Relaxed surfaces of Ga2Te3 (I-42d)

Miller indices refer to the conventional cell with roughly a = 5.9 Å, c = 35.4 Å. A slab's termination, or an adsorbate's site, needn't be the most stable one. Unless it was free, the lattice is the bulk crystal's, which may come from another functional.

A (107) slab (48 Ga and 72 Te atoms), relaxed in r2SCAN+rVV10 with the first 42 atoms held:
120
Lattice="11.8775 0 0 -2.9694 27.1797 0 0 0 25.7395" pbc="T T F"
Te -1.655 18.611 10.957
Te 4.284 18.611 10.957
Te -1.597 22.585 11.234
Te 4.342 22.585 11.234
Ga 2.969 24.839 11.435
Ga 8.908 24.839 11.435
Te 1.485 4.016 11.804
Te 7.423 4.016 11.804
Te -1.375 26.923 11.779
Te 4.563 26.923 11.779
Ga 0 1.91 11.872
Ga 5.939 1.91 11.872
Te 1.375 7.857 12.192
Te 7.314 7.857 12.192
Ga 0 10.113 12.391
Ga 5.939 10.113 12.391
Te 1.597 12.2 12.733
Te 7.536 12.2 12.733
Ga 0 14.364 12.828
Ga 5.939 14.364 12.828
Te 1.655 16.341 12.87
Te 7.594 16.341 12.87
Ga 0 18.317 12.911
Ga 5.939 18.317 12.911
Te 1.597 20.481 13.006
Te 7.536 20.481 13.006
Ga 0 22.568 13.348
Ga 5.939 22.568 13.348
Te 1.375 24.824 13.547
Te 7.314 24.824 13.547
Te 4.454 1.485 13.936
Te 10.393 1.485 13.936
Ga 2.969 3.592 13.868
Ga 8.908 3.592 13.868
Te 4.563 5.758 13.961
Te 10.502 5.758 13.961
Ga 2.969 7.842 14.305
Ga 8.908 7.842 14.305
Te 4.342 10.096 14.506
Te 10.281 10.096 14.506
Te 4.284 14.07 14.783
Te 10.223 14.07 14.783
Te 1.389 4.323 7.248
Te -1.764 23.244 7.16
Te 7.568 0.064 7.274
Te 7.327 4.308 7.268
Te -1.531 27.106 7.387
Te 1.455 8.522 7.998
Te 7.402 8.504 7.976
Ga 6.357 2.132 8.094
Ga 0.448 2.157 8.145
Te 1.366 16.822 8.125
Te 7.302 16.826 8.115
Te 1.574 12.568 8.3
Te 7.528 12.583 8.279
Te 7.45 20.884 8.449
Ga 0.311 6.285 8.473
Ga 6.245 6.28 8.475
Te 1.622 20.88 8.794
Ga -0.136 22.82 8.962
Ga 0.46 14.698 9.118
Ga 6.393 14.696 9.107
Te 7.651 25.063 9.054
Te 1.605 24.92 9.178
Ga 0.311 18.806 9.349
Ga 6.172 18.806 9.284
Ga -0.012 26.995 9.477
Ga 5.912 27.062 9.499
Ga 6.371 22.855 9.584
Te 4.324 2.137 9.717
Te 10.266 2.201 9.754
Te 4.302 5.952 10.046
Te 10.246 5.957 10.047
Ga 3.025 8.215 10.032
Ga 8.937 8.199 10.042
Te 4.642 10.328 10.063
Te 10.546 10.328 10.105
Ga 2.99 12.348 10.446
Ga 8.905 12.373 10.456
Te 4.327 14.67 10.709
Te 10.264 14.678 10.712
Te -1.611 18.007 15.03
Te 4.325 18.007 15.028
Ga 2.965 20.312 15.284
Ga 8.928 20.328 15.294
Te 4.606 22.359 15.634
Te -1.298 22.347 15.676
Ga 2.998 24.489 15.697
Ga 8.964 24.46 15.707
Te -1.626 26.714 15.696
Te 4.293 26.741 15.689
Te 1.357 3.299 15.986
Te 7.296 3.368 16.023
Ga -0.027 5.617 16.242
Ga 0.431 9.824 16.154
Ga 5.927 5.689 16.261
Ga 6.249 13.878 16.39
Ga 0.233 13.872 16.455
Te 7.544 7.765 16.561
Ga 0.455 17.979 16.631
Ga 6.396 17.988 16.626
Te 1.711 7.618 16.684
Ga 5.804 9.864 16.777
Te 7.561 11.806 16.946
Te 1.512 11.795 17.287
Ga 0.31 26.389 17.28
Ga 6.242 26.408 17.252
Te 7.513 20.117 17.442
Te 1.592 20.089 17.462
Ga 3.415 3.344 17.595
Ga 9.329 3.37 17.648
Te 1.361 15.85 17.629
Te 7.304 15.863 17.614
Te 7.384 24.173 17.739
Te 1.474 24.165 17.766
Te 4.413 5.57 18.354
Te 4.346 1.178 18.503
Te 10.3 1.192 18.466
Te 10.537 5.44 18.467
Te 4.179 9.435 18.58

A (105) slab (48 Ga and 72 Te atoms), relaxed in r2SCAN+rVV10 with the first 48 atoms held:
120
Lattice="5.9387 0 0 0 45.9182 0 0 0 27.8604" pbc="T T F"
Te 4.345 21.376 11.48
Te 1.375 44.335 11.48
Te 4.566 17.004 11.671
Ga 2.969 19.119 11.66
Te 1.597 39.964 11.671
Ga 0 42.078 11.66
Ga 2.969 14.854 11.938
Ga 0 37.814 11.938
Te 4.624 12.899 12.226
Te 1.655 35.858 12.226
Ga 2.969 10.943 12.515
Ga 0 33.902 12.515
Ga 2.969 6.679 12.792
Te 4.566 8.793 12.782
Ga 0 29.638 12.792
Te 1.597 31.753 12.782
Te 4.345 4.421 12.972
Te 1.375 27.381 12.972
Te 4.454 0.569 13.229
Te 1.485 23.528 13.229
Ga 0 21.463 13.647
Ga 2.969 44.422 13.647
Ga 0 17.199 13.925
Te 1.594 19.311 13.917
Ga 2.969 40.158 13.925
Te 4.563 42.27 13.917
Te 1.372 14.943 14.102
Te 4.342 37.902 14.102
Te 1.315 10.979 14.491
Te 4.284 33.938 14.491
Te 1.372 7.015 14.88
Te 4.342 29.974 14.88
Te 1.594 2.647 15.066
Ga 0 4.759 15.057
Te 4.563 25.606 15.066
Ga 2.969 27.718 15.057
Ga 0 0.495 15.335
Ga 2.969 23.454 15.335
Te 4.454 21.388 15.753
Te 1.485 44.347 15.753
Te 4.345 17.536 16.01
Te 1.375 40.495 16.01
Te 4.566 13.164 16.201
Ga 2.969 15.278 16.19
Te 1.597 36.123 16.201
Ga 0 38.237 16.19
Ga 2.969 11.014 16.468
Ga 0 33.973 16.468
Te 1.453 39.539 7.134
Te 4.582 16.817 7.191
Te 1.538 43.831 7.209
Te 4.395 12.704 7.463
Te 1.372 35.458 7.452
Ga 0.426 41.695 7.939
Te 4.534 8.514 8.298
Ga 3.331 14.891 8.302
Te 1.604 31.337 8.312
Ga 0.289 37.579 8.313
Ga 4.063 19.081 8.388
Te 1.046 22.87 8.374
Te 4.448 0.213 8.526
Ga 0.478 2.138 8.505
Te 4.645 4.269 8.629
Te 1.476 27.145 8.686
Ga 3.435 10.769 8.776
Ga 0.434 33.522 8.805
Ga 2.904 2.261 9.053
Ga 5.717 20.816 9.284
Ga 3.006 44.023 9.373
Te 1.612 18.768 9.458
Ga 0.236 25.04 9.466
Te 4.335 41.688 9.59
Te 1.367 14.808 9.91
Te 4.297 37.803 9.924
Te 1.36 10.937 10.365
Te 4.322 33.809 10.374
Te 1.635 6.521 10.489
Ga 5.919 8.633 10.482
Te 4.613 29.408 10.463
Ga 2.962 31.465 10.522
Ga 2.991 27.297 10.794
Ga 0.066 4.428 10.905
Te 4.302 25.076 11.164
Te 1.501 2.303 11.319
Te 4.647 9.061 16.674
Te 1.742 32.089 16.806
Ga 2.988 7.144 17.053
Ga 5.93 30.159 17.102
Te 4.59 5.001 17.315
Ga 5.92 25.926 17.339
Te 1.623 27.995 17.345
Ga 2.957 2.887 17.364
Te 4.339 0.579 17.486
Te 1.366 23.581 17.483
Te 1.321 19.764 17.806
Te 4.263 42.696 17.815
Ga 0.037 17.549 18.2
Ga 2.979 40.456 18.193
Te 1.24 11.059 18.479
Ga 5.865 13.375 18.495
Te 1.614 15.415 18.507
Ga 2.825 36.147 18.51
Te 4.482 38.332 18.479
Te 4.173 30.472 18.858
Te 4.792 34.288 18.924
Ga 0.441 0.841 19.094
Ga 3.401 23.865 19.077
Te 1.675 7.325 19.311
Ga 3.269 19.703 19.412
Ga 0.27 42.592 19.41
Te 1.586 3.075 19.54
Te 4.566 26.067 19.541
Ga 3.326 11.016 20.035
Te 0.887 35.741 20.243
Te 4.398 17.557 20.25
Te 4.352 21.843 20.271
Te 1.413 40.483 20.26
Te 1.378 44.743 20.27
Te 3.647 8.587 20.74
Te 4.541 13.14 20.728

A (107) slab (24 Ga and 36 Te atoms), relaxed in r2SCAN+rVV10 with the first 22 atoms held:
60
Lattice="5.9387 0 0 -2.9694 27.1797 0 0 0 25.4622" pbc="T T F"
Te -1.597 14.638 10.679
Te -1.655 18.611 10.957
Te -1.597 22.585 11.234
Ga 2.969 24.839 11.435
Te 1.485 4.016 11.804
Te -1.375 26.923 11.779
Ga 0 1.91 11.872
Te 1.375 7.857 12.192
Ga 0 10.113 12.391
Te 1.597 12.2 12.733
Ga 0 14.364 12.828
Te 1.655 16.341 12.87
Ga 0 18.317 12.911
Te 1.597 20.481 13.006
Ga 0 22.568 13.348
Te 1.375 24.824 13.547
Te 4.454 1.485 13.936
Ga 2.969 3.592 13.868
Te 4.563 5.758 13.961
Ga 2.969 7.842 14.305
Te 4.342 10.096 14.506
Te 4.284 14.07 14.783
Te -1.723 23.351 7.217
Te 1.594 0.027 7.292
Te 1.38 4.319 7.261
Te 1.447 8.511 7.994
Ga 0.445 2.128 8.122
Te 1.385 16.824 8.141
Te 1.569 12.534 8.287
Ga 0.305 6.27 8.48
Te 1.597 20.884 8.645
Ga -0.063 22.887 9.013
Ga 0.486 14.691 9.087
Te 1.652 24.979 9.144
Ga 0.294 18.839 9.328
Ga -0.013 26.999 9.486
Te 4.337 2.158 9.737
Ga 3.019 8.197 10.017
Te 4.304 5.949 10.071
Te 4.626 10.313 10.085
Ga 2.987 12.347 10.427
Te -1.614 18.027 15.04
Ga 2.973 20.348 15.278
Te -1.311 22.366 15.675
Ga 3.001 24.474 15.679
Te -1.643 26.742 15.709
Ga 0.683 9.968 15.822
Te 1.35 3.323 16.009
Ga -0.033 5.606 16.246
Ga 0.285 13.951 16.406
Te 1.674 7.659 16.63
Ga 0.449 18.034 16.626
Ga 0.301 26.398 17.264
Te 1.397 11.855 17.376
Te 1.605 20.123 17.468
Ga 3.375 3.351 17.644
Te 1.381 15.898 17.617
Te 1.482 24.199 17.772
Te 4.526 5.498 18.425
Te 4.359 1.202 18.487

A (107) slab (24 Ga and 36 Te atoms), relaxed in r2SCAN+rVV10 with the first 22 atoms held:
60
Lattice="5.9387 0 0 -2.9694 27.1797 0 0 0 25.4622" pbc="T T F"
Te -1.597 14.638 10.679
Te -1.655 18.611 10.957
Te -1.597 22.585 11.234
Ga 2.969 24.839 11.435
Te 1.485 4.016 11.804
Te -1.375 26.923 11.779
Ga 0 1.91 11.872
Te 1.375 7.857 12.192
Ga 0 10.113 12.391
Te 1.597 12.2 12.733
Ga 0 14.364 12.828
Te 1.655 16.341 12.87
Ga 0 18.317 12.911
Te 1.597 20.481 13.006
Ga 0 22.568 13.348
Te 1.375 24.824 13.547
Te 4.454 1.485 13.936
Ga 2.969 3.592 13.868
Te 4.563 5.758 13.961
Ga 2.969 7.842 14.305
Te 4.342 10.096 14.506
Te 4.284 14.07 14.783
Te -1.646 23.453 7.162
Te 1.387 4.296 7.266
Te -1.378 27.162 7.296
Te 1.45 8.494 7.991
Ga 0.445 2.104 8.121
Te 1.389 16.833 8.145
Te 1.572 12.542 8.287
Ga 0.306 6.254 8.48
Te 1.576 20.895 8.645
Ga -0.066 22.907 9.018
Ga 0.488 14.696 9.093
Te 1.65 24.987 9.156
Ga 0.29 18.839 9.328
Ga -0.011 27.003 9.496
Te 4.333 2.155 9.73
Ga 3.018 8.192 10.024
Te 4.3 5.939 10.063
Te 4.627 10.309 10.078
Ga 2.99 12.343 10.428
Te -1.616 18.027 15.039
Ga 2.971 20.347 15.279
Te -1.314 22.368 15.669
Ga 3.001 24.48 15.682
Te -1.643 26.745 15.707
Ga 0.746 10.013 15.76
Te 1.353 3.329 16.008
Ga -0.029 5.621 16.245
Ga 0.28 13.955 16.419
Te 1.669 7.671 16.619
Ga 0.442 18.042 16.631
Ga 0.302 26.405 17.264
Te 1.371 11.868 17.406
Te 1.596 20.136 17.465
Ga 3.379 3.357 17.641
Te 1.372 15.912 17.623
Te 1.478 24.201 17.77
Te 4.537 5.492 18.429
Te 4.359 1.205 18.486

A (106) slab (40 Ga and 60 Te atoms), relaxed in r2SCAN+rVV10 with the first 40 atoms held:
100
Lattice="5.9387 0 0 0 49.9644 0 0 0 24.968" pbc="T T F"
Te 1.597 22.446 11.293
Te 1.594 34.939 11.291
Te 1.485 5.937 11.355
Te 1.375 9.797 11.448
Ga 0 20.281 11.364
Ga 0 32.772 11.364
Te 1.372 47.273 11.446
Ga 0 12.062 11.474
Te 1.655 18.307 11.474
Ga 0 24.553 11.474
Te 1.375 26.817 11.5
Ga 0 37.044 11.474
Te 1.372 39.306 11.502
Te 1.315 43.289 11.474
Ga 0 49.535 11.474
Ga 0 3.842 11.584
Ga 0 16.334 11.584
Te 1.485 30.677 11.593
Te 1.594 1.675 11.657
Te 1.597 14.168 11.655
Ga 2.969 5.672 13.446
Te 4.563 7.84 13.373
Te 4.454 28.802 13.436
Ga 2.969 43.146 13.446
Te 4.566 45.311 13.375
Te 4.342 20.173 13.528
Te 4.345 32.662 13.53
Ga 2.969 9.944 13.556
Te 4.342 12.207 13.584
Te 4.284 16.19 13.556
Ga 2.969 22.435 13.556
Ga 2.969 34.926 13.556
Te 4.624 41.172 13.556
Ga 2.969 47.417 13.556
Te 4.345 49.682 13.581
Te 4.454 3.577 13.675
Te 4.563 24.54 13.739
Ga 2.969 26.707 13.666
Te 4.566 37.033 13.737
Ga 2.969 39.198 13.666
Te 1.447 22.456 6.561
Te 1.44 18.356 6.696
Te 1.383 5.889 6.811
Te 1.714 30.85 7.122
Te 1.594 1.615 7.158
Te 1.438 10.132 7.215
Te 1.557 14.156 7.217
Te 1.653 26.683 7.168
Te 1.232 47.66 7.435
Ga 0.408 20.47 7.697
Ga 0.441 3.769 7.828
Ga 0.304 7.929 7.87
Ga 0.462 16.359 7.856
Ga 0.428 28.865 7.924
Ga 1.024 24.294 8.395
Te 4.339 41.271 8.786
Te 4.603 45.372 9.085
Te 4.624 12.102 9.158
Te 4.52 33.06 9.222
Ga 2.939 47.383 9.228
Te 4.624 49.504 9.178
Ga 3.014 9.982 9.255
Te 4.378 20.479 9.312
Te 4.339 24.374 9.342
Te 4.56 37.032 9.279
Ga 2.953 1.572 9.365
Te 4.337 3.927 9.437
Ga 2.993 14.164 9.356
Te 4.323 16.498 9.448
Ga 3.093 26.702 9.424
Te 4.3 7.743 9.478
Ga 2.9 31.09 9.452
Te 4.561 28.854 9.741
Ga 3.266 43.338 9.83
Ga 3.402 39.201 9.887
Ga 0.715 12.192 14.875
Ga 0.47 20.295 15.112
Ga 0.437 32.857 15.143
Ga 0.286 16.195 15.186
Ga 0.344 28.673 15.17
Ga 0.461 45.163 15.171
Te 1.331 1.793 15.597
Te 1.35 5.561 15.598
Te 1.297 39.26 15.564
Ga 5.908 7.862 15.662
Te 1.616 43.021 15.734
Ga 0.029 49.501 15.729
Te 1.603 22.454 15.756
Te 1.537 26.51 15.808
Te 1.612 35.014 15.766
Te 1.673 9.94 15.884
Te 1.657 47.378 15.904
Te 1.383 18.228 16.248
Te 1.41 30.755 16.172
Te 1.394 14.186 16.316
Ga 3.271 1.554 17.176
Ga 3.379 5.704 17.224
Te 4.527 7.903 17.844
Te 4.461 49.364 17.842
Te 4.361 3.627 18.237

A (106) slab (40 Ga and 60 Te atoms), relaxed in r2SCAN+rVV10 with the first 40 atoms held:
100
Lattice="5.9387 0 0 0 49.9644 0 0 0 24.968" pbc="T T F"
Te 1.597 22.446 11.293
Te 1.594 34.939 11.291
Te 1.485 5.937 11.355
Te 1.375 9.797 11.448
Ga 0 20.281 11.364
Ga 0 32.772 11.364
Te 1.372 47.273 11.446
Ga 0 12.062 11.474
Te 1.655 18.307 11.474
Ga 0 24.553 11.474
Te 1.375 26.817 11.5
Ga 0 37.044 11.474
Te 1.372 39.306 11.502
Te 1.315 43.289 11.474
Ga 0 49.535 11.474
Ga 0 3.842 11.584
Ga 0 16.334 11.584
Te 1.485 30.677 11.593
Te 1.594 1.675 11.657
Te 1.597 14.168 11.655
Ga 2.969 5.672 13.446
Te 4.563 7.84 13.373
Te 4.454 28.802 13.436
Ga 2.969 43.146 13.446
Te 4.566 45.311 13.375
Te 4.342 20.173 13.528
Te 4.345 32.662 13.53
Ga 2.969 9.944 13.556
Te 4.342 12.207 13.584
Te 4.284 16.19 13.556
Ga 2.969 22.435 13.556
Ga 2.969 34.926 13.556
Te 4.624 41.172 13.556
Ga 2.969 47.417 13.556
Te 4.345 49.682 13.581
Te 4.454 3.577 13.675
Te 4.563 24.54 13.739
Ga 2.969 26.707 13.666
Te 4.566 37.033 13.737
Ga 2.969 39.198 13.666
Te 1.451 22.46 6.564
Te 1.438 18.356 6.69
Te 1.387 5.874 6.815
Te 1.725 30.839 7.117
Te 1.597 1.581 7.165
Te 1.443 10.117 7.211
Te 1.57 14.164 7.207
Te 1.652 26.687 7.163
Te 1.312 47.794 7.356
Ga 0.407 20.459 7.698
Ga 0.442 3.754 7.829
Ga 0.301 7.922 7.872
Ga 0.459 16.351 7.854
Ga 0.423 28.871 7.927
Ga 0.965 24.314 8.333
Te 4.346 41.287 8.794
Te 4.626 12.099 9.146
Te 4.576 45.387 9.068
Te 4.524 33.058 9.219
Ga 2.928 47.408 9.224
Te 4.621 49.513 9.191
Ga 3.01 9.983 9.266
Te 4.38 20.495 9.309
Te 4.338 24.367 9.338
Te 4.558 37.04 9.281
Ga 2.958 1.585 9.374
Te 4.332 3.928 9.431
Ga 2.994 14.156 9.36
Te 4.326 16.493 9.442
Ga 3.094 26.702 9.427
Te 4.293 7.736 9.468
Ga 2.899 31.095 9.453
Te 4.561 28.853 9.745
Ga 3.256 43.354 9.826
Ga 3.407 39.214 9.892
Ga 0.848 12.245 14.728
Ga 0.47 20.298 15.119
Ga 0.436 32.862 15.144
Ga 0.282 16.183 15.201
Ga 0.348 28.676 15.169
Ga 0.459 45.162 15.173
Te 1.33 1.788 15.59
Te 1.357 5.57 15.596
Te 1.292 39.224 15.562
Ga 5.918 7.885 15.659
Te 1.595 22.472 15.745
Te 1.621 43.024 15.735
Ga 0.025 49.504 15.734
Te 1.536 26.512 15.807
Te 1.612 35.018 15.767
Te 1.668 9.948 15.869
Te 1.656 47.375 15.9
Te 1.373 18.239 16.25
Te 1.409 30.759 16.171
Te 1.364 14.194 16.346
Ga 3.269 1.561 17.175
Ga 3.386 5.713 17.218
Te 4.447 49.356 17.837
Te 4.556 7.887 17.856
Te 4.359 3.625 18.234

A (101) slab (16 Ga and 24 Te atoms), relaxed in r2SCAN+rVV10 with the first 16 atoms held:
40
Lattice="5.9387 0 0 -2.9694 17.7626 0 0 0 25.8126" pbc="T T F"
Te 1.485 4.04 10.799
Ga 2.969 14.236 10.85
Te 4.345 6.783 11.206
Ga 0 17.266 11.364
Te 1.372 9.986 11.524
Te -1.315 12.701 12.096
Te 1.372 15.416 12.667
Ga 0 8.137 12.827
Te 1.375 0.857 12.985
Ga 2.969 11.167 13.341
Te 4.454 3.6 13.392
Te 1.594 6.324 13.912
Ga 2.969 16.77 14.291
Te -1.372 9.453 14.667
Ga 2.969 2.037 14.805
Te 1.315 12.205 15.023
Te 1.729 1.532 7.085
Te 4.534 4.572 7.468
Te 1.42 7.419 8
Te -1.077 9.846 8.553
Ga 2.875 3.177 8.8
Ga 0.349 0.461 8.857
Te 1.624 13.179 8.966
Ga 0.032 5.659 9.329
Te -1.396 15.962 9.527
Ga 3.563 11.652 9.652
Ga 2.952 8.473 9.761
Te 4.476 1.429 10.376
Ga -0.026 4.636 15.287
Te -1.608 14.778 15.399
Ga 2.973 7.665 15.769
Te 4.549 0.237 16.201
Te 1.417 2.944 16.659
Ga 0.319 15.786 16.766
Ga 2.754 13.103 16.92
Te 4.428 5.931 17.073
Te 2.252 9.193 17.901
Te -1.778 11.24 18.112
Te 1.184 14.314 18.626
Ga -0.872 8.216 18.753

A (103) slab (32 Ga and 48 Te atoms), relaxed in r2SCAN+rVV10 with the first 30 atoms held:
80
Lattice="11.8775 0 0 -2.9694 19.6481 0 0 0 24.914" pbc="T T F"
Ga 2.969 11.89 10.542
Ga 8.908 11.89 10.542
Ga 0 18.302 10.472
Ga 5.939 18.302 10.472
Te 1.372 16.148 11.165
Te 7.311 16.148 11.165
Te 1.485 3.152 11.285
Te 7.423 3.152 11.285
Te -1.372 9.86 11.297
Te 4.566 9.86 11.297
Ga 2.969 7.805 11.795
Ga 8.908 7.805 11.795
Te -1.594 19.111 12.423
Te 4.345 19.111 12.423
Te 4.345 5.649 12.491
Te 10.284 5.649 12.491
Te 1.315 12.38 12.457
Te 7.253 12.38 12.457
Ga 2.969 16.956 13.119
Ga 8.908 16.956 13.119
Te 4.454 1.96 13.629
Te 10.393 1.96 13.629
Te -1.372 14.901 13.616
Te 4.566 14.901 13.616
Te 1.372 8.612 13.749
Te 7.311 8.612 13.749
Ga 0 6.458 14.442
Ga 5.939 6.458 14.442
Ga 2.969 12.87 14.372
Ga 8.908 12.87 14.372
Te 1.585 1.918 6.987
Te 7.563 1.914 6.963
Te 1.13 15.369 7.203
Te -1.351 17.626 8.236
Ga 6.321 0.205 8.315
Te 4.439 4.705 8.291
Te 10.377 4.694 8.286
Ga 0.299 0.278 8.413
Te 7.587 11.15 8.362
Te 1.567 11.256 8.369
Te 4.546 17.535 8.361
Ga 2.828 15.458 8.999
Ga 2.845 2.823 9.084
Ga 8.773 2.825 9.091
Te -1.256 13.533 9.379
Ga 6.381 9.332 9.543
Ga 0.422 9.374 9.536
Te 7.577 7.043 9.578
Te 1.617 7.066 9.617
Ga 9.373 15.685 9.592
Te 4.6 13.725 9.714
Te 4.478 0.776 10.028
Te 10.355 0.833 10.144
Ga -0.047 5.024 10.378
Ga 5.915 5.033 10.367
Ga 8.865 0.086 14.529
Ga 2.943 0.081 14.554
Te 1.441 4.277 14.776
Te 7.452 4.337 14.881
Te -1.338 11.036 15.2
Ga 3.435 9.074 15.322
Te 1.635 17.72 15.337
Te 7.558 17.692 15.296
Ga 0.44 15.43 15.372
Ga 6.363 15.385 15.376
Te 4.683 11.227 15.534
Ga -0.15 2.287 15.829
Ga 5.828 2.288 15.825
Ga 8.767 9.303 15.914
Ga 3.27 4.833 16.496
Te 7.504 13.502 16.545
Te 1.457 0.413 16.622
Te 7.421 0.412 16.628
Ga 9.29 4.906 16.603
Te 10.483 7.225 16.552
Te 1.65 13.613 16.552
Te 4.588 7.134 16.678
Te 7.07 9.394 17.711
Te 4.557 3.187 17.915
Te 10.529 3.205 17.964

A (213) slab (32 Ga and 48 Te atoms), relaxed in r2SCAN+rVV10 with the first 28 atoms held:
80
Lattice="13.2794 0 0 -1.3279 17.96 0 0 0 24.8798" pbc="T T F"
Ga 1.328 3.586 10.739
Ga 5.312 9.422 10.774
Ga 9.296 15.258 10.808
Te 10.112 4.989 11.023
Te 4.695 16.803 10.984
Te 0.812 11.146 11.115
Ga 7.968 0.589 11.421
Te 3.469 2.313 11.759
Te 7.252 8.036 11.922
Te 11.364 14.167 11.893
Ga 9.296 9.716 12.069
Te 4.5 11.418 12.309
Te 0.512 5.317 12.466
Te 8.584 17.164 12.57
Ga 11.951 0.884 12.716
Ga 6.64 13.007 12.682
Ga 2.656 6.72 12.75
Te 11.339 8.265 12.928
Te 1.916 14.394 12.891
Te 7.154 2.586 12.961
Ga 9.296 4.175 13.329
Ga 0 10.011 13.363
Ga 3.984 15.847 13.398
Te 4.8 5.578 13.613
Te -0.616 17.392 13.574
Te 8.78 11.736 13.705
Ga 2.656 1.178 14.011
Te 11.437 2.902 14.348
Te 10.635 5.059 6.985
Te 1.756 10.067 7.102
Ga 11.084 9.279 7.472
Te 9.011 7.175 7.696
Te 4.738 1.185 7.767
Ga 3.743 11.319 8.015
Te 12.257 13.236 8.014
Ga 5.815 17.092 8.043
Te 1.662 4.248 8.224
Ga 12.797 5.616 8.24
Te 6.037 10.311 8.443
Te 9.749 16.405 8.473
Te 3.653 13.833 8.595
Ga 1.18 14.257 8.656
Ga 6.521 2.76 8.833
Te 8.716 1.482 9.054
Te 5.813 5.076 9.354
Ga 11.748 17.599 9.39
Te 12.436 7.788 9.524
Ga 1.383 9.085 9.458
Te 9.665 10.673 9.679
Ga 8.077 6.232 10.043
Te 0.744 16.529 9.958
Ga 4.05 0.375 10.128
Ga 11.773 11.997 10.238
Te 3.388 7.655 10.347
Te 7.233 13.826 10.283
Te 12.485 1.967 10.35
Te 2.023 8.666 14.418
Te 6.114 14.803 14.447
Te 10.329 14.715 14.517
Ga 4.033 10.396 14.679
Te -0.69 11.793 15.136
Te 3.289 17.767 15.098
Ga 6.603 1.572 15.349
Te 8.608 5.671 15.333
Ga 10.539 7.328 15.38
Ga 1.698 13.509 15.365
Ga 4.021 4.077 15.492
Ga 7.795 10.19 15.507
Te 5.792 8.764 15.707
Te 1.813 2.877 15.76
Ga -1.177 16.185 15.835
Ga 10.564 0.986 15.945
Ga 12.092 9.647 16.477
Te 3.46 12.063 16.513
Te 8.328 0.125 16.583
Te -0.523 7.216 16.789
Te 5.964 3.448 16.994
Te 9.576 9.282 17.139
Te 0.737 15.115 17.123
Te 10.847 17.705 17.475

A (105) slab (24 Ga and 36 Te atoms), relaxed in r2SCAN+rVV10 with the first 22 atoms held:
60
Lattice="5.9387 0 0 -2.9694 22.9591 0 0 0 27.593" pbc="T T F"
Te 1.485 2.269 11.403
Te -1.594 21.376 11.66
Ga 2.969 19.119 11.84
Te -1.372 17.004 11.85
Ga 2.969 14.854 12.117
Te -1.315 12.899 12.406
Ga 2.969 10.943 12.694
Ga 2.969 6.679 12.972
Te 4.566 8.793 12.961
Te 4.345 4.421 13.152
Te 4.454 0.569 13.409
Ga 0 21.463 13.827
Ga 0 17.199 14.105
Te 1.594 19.311 14.096
Te 1.372 14.943 14.282
Te 1.315 10.979 14.671
Te 1.372 7.015 15.06
Te 1.594 2.647 15.245
Ga 0 4.759 15.237
Ga 0 0.495 15.515
Te -1.485 21.388 15.933
Te -1.594 17.536 16.19
Te 1.756 1.982 6.91
Te -1.524 16.587 7.152
Te -1.331 20.855 7.358
Te -1.57 12.52 7.614
Ga 0.395 0.15 7.916
Te 4.555 8.413 8.507
Ga 3.344 14.676 8.459
Ga -2.152 18.616 8.595
Te 4.519 4.422 8.818
Ga 3.411 10.615 8.984
Ga 2.883 2.492 9.237
Ga 0.124 21.081 9.62
Te 1.356 18.729 9.731
Te 4.562 0.291 9.751
Te 1.39 14.907 10.064
Te 1.353 10.886 10.553
Te 1.628 6.478 10.665
Ga -0.006 8.545 10.699
Ga -0.005 4.368 10.983
Te -1.526 13.061 16.293
Ga 3.011 15.276 16.356
Ga 2.819 10.796 16.771
Te 4.629 9.014 17.149
Ga 2.924 7.059 17.292
Ga 2.956 2.923 17.52
Te 4.621 4.961 17.53
Te 4.334 0.578 17.668
Te 1.323 19.759 17.982
Ga 0.328 13.154 18.053
Ga 0.042 17.537 18.359
Te 1.608 15.385 18.628
Te 1.469 11.134 18.992
Te 1.242 7.054 19.148
Ga 0.441 0.891 19.25
Ga 3.278 19.69 19.577
Te 1.581 3.114 19.71
Te -1.536 17.543 20.41
Te -1.572 21.826 20.441

A (105) slab (24 Ga and 36 Te atoms), relaxed in r2SCAN+rVV10 with the first 22 atoms held:
60
Lattice="5.9387 0 0 -2.9694 22.9591 0 0 0 27.593" pbc="T T F"
Te 1.485 2.269 11.403
Te -1.594 21.376 11.66
Ga 2.969 19.119 11.84
Te -1.372 17.004 11.85
Ga 2.969 14.854 12.117
Te -1.315 12.899 12.406
Ga 2.969 10.943 12.694
Ga 2.969 6.679 12.972
Te 4.566 8.793 12.961
Te 4.345 4.421 13.152
Te 4.454 0.569 13.409
Ga 0 21.463 13.827
Ga 0 17.199 14.105
Te 1.594 19.311 14.096
Te 1.372 14.943 14.282
Te 1.315 10.979 14.671
Te 1.372 7.015 15.06
Te 1.594 2.647 15.245
Ga 0 4.759 15.237
Ga 0 0.495 15.515
Te -1.485 21.388 15.933
Te -1.594 17.536 16.19
Te 1.727 2.023 6.921
Te -1.519 16.603 7.16
Te -1.327 20.864 7.348
Te -1.559 12.527 7.628
Ga 0.41 0.15 7.917
Te 4.548 8.409 8.511
Ga 3.361 14.697 8.46
Ga -2.065 18.622 8.685
Te 4.505 4.439 8.827
Ga 3.42 10.623 8.986
Ga 2.888 2.486 9.233
Ga 0.119 21.078 9.607
Te 4.556 0.293 9.737
Te 1.359 18.741 9.727
Te 1.398 14.906 10.066
Te 1.356 10.889 10.555
Te 1.628 6.48 10.671
Ga -0.005 8.55 10.694
Ga -0.005 4.362 10.975
Te -1.525 13.067 16.294
Ga 3.005 15.283 16.353
Ga 2.82 10.819 16.777
Te 4.632 9.004 17.088
Ga 2.914 7.064 17.277
Ga 2.949 2.908 17.525
Te 4.599 4.964 17.53
Te 4.332 0.574 17.667
Te 1.321 19.76 17.99
Ga 0.327 13.171 18.054
Ga 0.035 17.542 18.36
Te 1.609 15.394 18.631
Te 1.455 11.138 18.989
Te 1.191 7.164 19.106
Ga 0.428 0.874 19.262
Ga 3.269 19.679 19.592
Te 1.582 3.087 19.719
Te -1.536 17.535 20.417
Te -1.583 21.816 20.456
